Relaxed structures from a DFT study of one Cu atom on free-standing pristine monolayer 1T-SnS2

They can include metastable forms and reference structures, such as a clean host or a free molecule. Learned potentials proposed many of the starting structures, and made any amorphous part.

A slab (CuS32Sn16, net moment 1 μB), relaxed in r2SCAN+rVV10:
49
Lattice="14.6204 0 0 -7.3102 12.6617 0 0 0 17" pbc="T T F"
S 1.108 2.75 6.888
S 11.684 2.751 6.881
S 6.397 11.91 6.886
S 4.565 2.637 7.119
S 8.221 2.638 7.113
S -0.915 5.815 7.111
S 2.739 5.804 7.115
S 6.394 5.804 7.101
S 10.051 5.806 7.114
S -2.732 8.979 7.117
S 0.899 8.976 7.113
S 4.567 8.97 7.114
S 8.223 8.972 7.119
S -4.563 12.13 7.119
S -0.918 12.121 7.116
S 2.731 12.129 7.109
Sn -0.916 1.584 7.646
Sn 2.757 1.571 8.584
Sn 6.394 1.578 8.587
Sn 10.031 1.572 8.571
Sn -2.742 4.771 8.573
Sn 0.91 4.772 8.577
Sn 4.571 4.751 8.573
Sn 8.218 4.752 8.569
Sn -4.565 7.918 8.587
Sn -0.916 7.927 8.587
Sn 2.734 7.918 8.583
Sn 6.394 7.909 8.572
Sn -6.378 11.07 8.583
Sn -2.733 11.075 8.593
Sn 0.902 11.074 8.586
Sn 4.548 11.071 8.574
S 8.218 0.523 10.045
S 2.716 3.682 10.019
S 6.396 3.709 10.041
S 10.074 3.68 10.012
S -2.741 6.866 10.046
S 0.91 6.868 10.046
S 4.579 6.853 10.041
S 8.21 6.851 10.041
S 2.732 10.023 10.044
S 6.393 10.052 10.018
S 1.007 0.473 10.067
S 4.574 0.524 10.052
S 11.781 0.474 10.056
Cu 13.705 1.584 10.119
S -0.916 3.804 10.058
S -4.563 10.021 10.052
S -0.914 10.024 10.06

A slab (CuS32Sn16, net moment 1 μB), relaxed in r2SCAN+rVV10:
49
Lattice="14.6204 0 0 -7.3102 12.6617 0 0 0 17" pbc="T T F"
S 0.951 2.676 6.532
S 4.634 2.678 6.539
S 8.232 2.676 6.541
S 11.912 2.674 6.534
S 6.432 5.795 6.542
S 4.592 8.985 6.538
S 8.27 8.984 6.535
S 2.765 12.15 6.537
S -4.52 12.15 6.533
S 6.432 12.157 6.516
S -0.879 5.808 6.553
S 2.78 5.826 6.555
S 10.083 5.824 6.554
S -2.722 8.999 6.554
S 0.965 9 6.556
S -0.877 12.159 6.555
Sn -0.878 1.633 7.937
Sn -6.336 11.088 7.939
Sn 4.579 11.088 7.944
Sn 2.828 1.635 7.987
Sn 6.432 1.6 8.026
Sn 10.037 1.634 7.992
Sn -2.708 4.777 8.02
Sn 0.95 4.778 8.019
Sn 4.6 4.774 8.026
Sn 8.263 4.773 8.026
Sn -4.528 7.931 8.02
Sn -0.879 7.935 8.019
Sn 2.77 7.931 8.024
Sn 6.432 7.88 7.995
Sn -2.7 11.098 8.02
Sn 0.942 11.097 8.024
S 0.887 0.514 9.487
S 4.622 0.541 9.488
S 8.239 0.54 9.491
S 11.981 0.511 9.49
S -0.879 3.695 9.467
S 2.777 3.736 9.488
S 6.431 3.715 9.484
S 10.086 3.737 9.49
S -2.718 6.873 9.489
S 0.958 6.872 9.49
S 4.584 6.868 9.492
S 8.279 6.868 9.491
S -4.55 10.055 9.468
S -0.881 10.058 9.49
S 2.79 10.054 9.472
S 6.432 10.127 9.492
Cu 6.438 12.163 10.484
